Relaxed structures: amorphous Co62Ta20B18

A learned potential made each cell by melting and quenching, and DFT then relaxed it at 0 K.

A cell of the glass, with its volume free (18 B, 62 Co and 20 Ta atoms), relaxed in r2SCAN:
100
Lattice="10.3758 0 0 0 10.3758 0 0 0 10.3758" pbc="T T T"
Co 6.496 4.805 0.194
Co 0.676 5.848 0.18
Co 0.33 9.831 0.312
Co 4.592 3.284 0.386
B 1.114 7.998 0.479
Co 9.298 1.346 0.664
Ta 4.287 0.772 0.782
Co 9.58 7.611 0.884
Co 8.784 5.238 1.049
B 3.823 7.334 0.97
Co 2.731 9.152 1.146
Co 1.577 1.271 1.153
Co 7.227 2.66 1.196
B 7.382 8.527 1.203
Co 5.251 8.711 1.339
Co 6.814 0.235 1.594
Ta 1.984 3.839 1.634
Co 4.22 5.412 1.699
Co 2.091 6.663 1.83
B 5.858 4.022 1.903
Co 9.854 3.364 2.031
Ta 6.287 6.478 1.991
B 0.23 0.258 2.3
Co 8.89 9.51 2.308
B 8.397 7.356 2.441
B 4.232 3.615 2.507
Co 0.775 8.563 2.455
Co 3.203 1.879 2.859
Co 5.703 2.122 2.942
Co 7.734 4.088 2.955
Ta 10.342 5.76 3.082
Co 4.579 10.086 3.071
Ta 8.574 1.544 3.163
Co 3.742 7.789 3.167
Co 6.796 8.584 3.193
Co 2.286 10.156 3.382
Co 0.812 1.84 3.506
Co 5.575 4.612 3.833
B 0.964 3.786 3.886
Ta 2.978 5.151 3.987
Co 7.81 6.108 3.956
B 4.227 3.02 4.132
Co 9.415 7.864 4.076
Co 10.365 10.038 4.209
B 8.482 9.696 4.548
Ta 6.414 0.294 4.61
Co 9.273 3.827 4.774
Ta 1.381 7.82 4.814
Co 7.081 2.827 4.929
Co 4.123 1.093 5.081
Ta 5.351 6.892 5.092
Co 2.479 2.91 5.218
B 0.506 2.72 5.33
Co 3.644 8.979 5.287
Co 7.499 7.979 5.388
Co 0.981 4.891 5.619
Ta 1.589 0.426 5.907
Ta 9.073 1.262 6.027
Co 7.077 5.185 5.963
Co 3.048 6.443 6.067
Ta 4.935 3.644 6.155
B 7.786 9.696 6.197
Ta 9.443 6.224 6.261
Co 9.658 8.891 6.338
B 2.737 4.422 6.524
Co 5.806 9.515 6.701
B 3.799 10.261 6.83
Co 6.376 1.495 6.975
Co 8.031 3.403 7.192
Co 1.697 8.415 7.241
Co 3.398 1.763 7.315
Co 5.065 5.779 7.539
Ta 1.023 2.83 7.577
Ta 7.174 7.667 7.728
Ta 4.145 8.031 7.754
Co 0.163 0.092 8.025
Ta 1.605 5.822 8.039
Co 8.054 10.112 8.056
Co 3.516 3.957 8.339
Co 7.211 5.334 8.374
Co 5.905 3.407 8.509
Co 4.749 0.164 8.581
Co 9.155 1.817 8.608
Co 9.448 5.553 8.825
Ta 10.122 8.052 8.753
Ta 2.348 10.242 9.028
B 4.42 2.061 9.084
B 4.926 4.949 9.391
Ta 6.807 1.338 9.598
B 0.575 1.387 9.623
Co 6.235 9.119 9.641
Co 2.467 2.415 9.693
Co 8.336 3.591 9.72
Co 2.54 7.545 9.651
Co 5.112 6.861 9.912
B 4.152 8.882 9.999
Co 0.279 3.461 10.069
Co 2.986 5.282 10.122
Co 7.64 7.022 10.145
Co 8.453 9.594 10.202

A cell of the glass, with its volume free (18 B, 62 Co and 20 Ta atoms), relaxed in r2SCAN:
100
Lattice="10.3666 0 0 0 10.3666 0 0 0 10.3666" pbc="T T T"
Co 7.463 4.63 0.231
Co 8.28 2.291 0.339
Co 9.084 10.056 0.252
Ta 6.022 6.512 0.353
Co 2.691 1.448 0.469
B 3.639 3.182 0.494
Co 0.784 8.202 0.516
Co 9.778 4.371 0.856
Ta 9.023 7.134 1.042
Co 4.455 8.317 0.991
Co 6.95 8.824 0.966
Ta 5.855 2.786 1.126
Co 1.248 5.891 1.091
Co 4.894 0.304 1.298
Co 1.71 3.448 1.421
Ta 3.703 5.26 1.37
Co 2.426 9.681 1.393
B 2.658 7.526 1.48
Co 0.121 10.09 2.062
B 1.636 1.213 2.186
B 8.022 5.351 2.178
Ta 7.778 0.629 2.276
Co 7.971 3.43 2.445
Co 10.067 2.283 2.501
Co 5.874 4.861 2.587
Co 6.817 6.972 2.765
B 3.29 8.559 2.78
Ta 3.572 2.704 2.883
Co 4.295 6.82 3.073
Ta 0.991 7.423 3.086
Co 2.129 5.1 3.202
Co 8.512 8.705 3.184
Co 9.964 5.029 3.284
B 8.684 6.622 3.269
Ta 5.699 9.027 3.338
Co 3.538 0.231 3.38
B 1.15 3.447 3.355
Co 5.677 1.274 3.485
B 5.995 3.195 3.656
Co 1.516 9.769 3.943
Co 9.608 0.49 4.163
Co 1.61 1.636 4.225
B 10.146 8.927 4.32
Co 7.809 2.174 4.394
Co 4.531 4.419 4.614
Ta 7.499 4.929 4.61
B 0.861 5.716 4.827
Co 3.5 8.481 4.756
Co 2.812 6.338 4.947
Co 9.579 7.015 4.954
B 4.838 0.131 5.083
Co 7.341 7.762 5.147
Co 7.065 10.358 5.127
Ta 10.097 2.901 5.151
Co 5.35 6.604 5.177
Co 3.805 1.848 5.276
Co 2.187 3.89 5.272
Co 1.224 8.16 5.74
Co 5.969 2.466 5.763
Co 9.096 9.283 5.934
B 8.773 1.123 5.954
Co 9.749 5.065 6.127
B 1.95 2.058 6.231
Co 5.368 8.74 6.192
Co 0.444 0.6 6.433
B 3.907 5.516 6.368
Ta 2.774 10.135 6.491
Co 8.009 3.363 6.596
Co 5.809 4.656 6.814
Co 7.637 6.102 6.895
Co 3.497 7.564 7.042
Ta 1.557 5.814 7.146
Ta 3.772 3.311 7.296
Co 9.534 7.365 7.337
Co 7.518 0.865 7.397
Co 7.312 8.714 7.404
Ta 5.204 0.508 7.52
Co 0.981 3.35 7.47
Co 9.538 2.056 7.9
Co 5.559 6.648 7.989
Co 1.204 8.271 8.038
B 3.712 5.533 8.106
Co 9.4 9.896 8.142
Co 2.298 1.503 8.275
Ta 9.218 4.631 8.638
Ta 6.724 2.936 8.652
B 8.437 0.989 9.189
Co 7.888 7.036 9.167
Co 5.677 8.655 9.153
Co 4.491 2.016 9.426
Co 0.235 6.445 9.383
B 9.679 8.333 9.36
B 7.843 9.069 9.414
Ta 1.227 10.084 9.444
Ta 1.991 4.359 9.506
Co 4.792 4.553 9.511
Ta 2.978 7.211 9.549
Co 3.812 10.048 9.575
Co 6.582 0.519 9.924
Ta 0.245 2.127 10.191

A cell of the glass, with its volume free (18 B, 62 Co and 20 Ta atoms), relaxed in r2SCAN:
100
Lattice="10.3625 0 0 0 10.3625 0 0 0 10.3625" pbc="T T T"
Co 5.736 5.06 0.007
Ta 3.218 6.131 0.005
B 9.706 7.708 0.259
B 1.094 10.005 0.43
Ta 1.429 3.522 0.649
B 9.328 4.458 0.653
Co 7.422 1.016 0.826
Co 5.408 7.457 0.791
B 7.05 6.347 1.032
B 9.727 0.469 1.051
Co 9.354 2.502 1.223
Ta 3.125 8.963 1.194
Ta 7.53 9.006 1.494
Co 5.037 0.584 1.594
Ta 5.743 2.919 1.614
Co 8.968 6.635 1.66
Co 3.742 4.626 1.794
Co 7.725 4.504 1.886
B 5.502 5.615 1.892
Co 0.11 8.845 1.92
Co 1.188 1.017 2.002
Co 1.426 6.692 1.961
Co 3.229 2.33 2.075
Co 10.222 4.649 2.422
Co 3.852 6.897 2.548
Co 8.827 0.623 2.758
B 7.985 2.528 2.787
B 1.879 4.933 2.839
B 1.456 3.159 2.949
Co 5.322 8.762 3.016
Co 3.387 0.248 3.121
Ta 6.943 6.58 3.434
Co 10.185 2.287 3.632
Ta 6.534 0.461 3.748
Co 8.448 8.678 3.804
Co 4.917 5.235 3.856
Co 4.703 2.095 3.986
Co 6.578 3.618 3.969
Co 3.158 3.83 4.006
Ta 10.157 6.761 3.978
Ta 2.519 8.511 3.953
Co 0.375 9.916 3.998
Co 2.485 6.083 4.445
B 8.829 0.172 4.635
Co 0.795 4.278 4.58
Ta 2.173 1.742 4.802
Co 8.115 2.127 4.901
Co 8.63 4.678 5.024
Co 4.636 7.38 4.971
Co 4.384 10.002 5.168
Co 6.628 8.451 5.254
B 8.151 6.859 5.383
B 9.978 3.004 5.538
Co 10.137 1.086 5.803
Co 4.812 3.759 5.839
B 4.015 5.646 5.797
B 1.071 5.745 5.824
Co 1.271 7.745 5.854
Co 1.748 10.027 5.95
B 6.959 3.63 6.005
Co 6.279 5.749 5.996
Ta 9.623 8.925 6.234
Co 7.664 0.083 6.281
Co 2.48 4.269 6.306
Ta 5.7 1.513 6.541
Co 9.7 6.475 6.52
Co 3.378 8.246 6.71
Co 0.134 4.297 6.942
Co 5.506 9.217 7.212
Co 7.619 7.745 7.299
Co 3.413 0.35 7.354
Ta 8.497 2.51 7.39
Co 8.09 5.154 7.423
Ta 1.257 2.135 7.636
Co 3.714 2.693 7.838
Co 4.049 5.28 7.84
Ta 1.716 6.619 7.932
Co 9.581 0.43 7.981
Ta 6.009 3.897 8.171
B 9.956 5.489 8.436
Ta 1.34 9.582 8.375
B 4.936 0.261 8.558
Ta 5.598 7.039 8.57
Co 9.679 7.518 8.621
Co 1.923 4.349 8.741
Ta 7.341 10.188 8.76
Co 3.656 8.631 9.083
Co 9.916 3.607 9.262
Co 5.708 1.769 9.563
B 8.881 1.518 9.733
Co 8.151 5.495 9.718
Co 0.527 1.315 9.891
Co 7.656 7.766 9.865
Co 7.601 3.174 9.981
Co 3.86 3.545 10.011
Co 9.484 9.572 10.014
Ta 3.132 1.1 10.083
Co 1.305 7.988 10.18
Co 5.499 9.614 10.225
Co 0.314 5.792 10.285
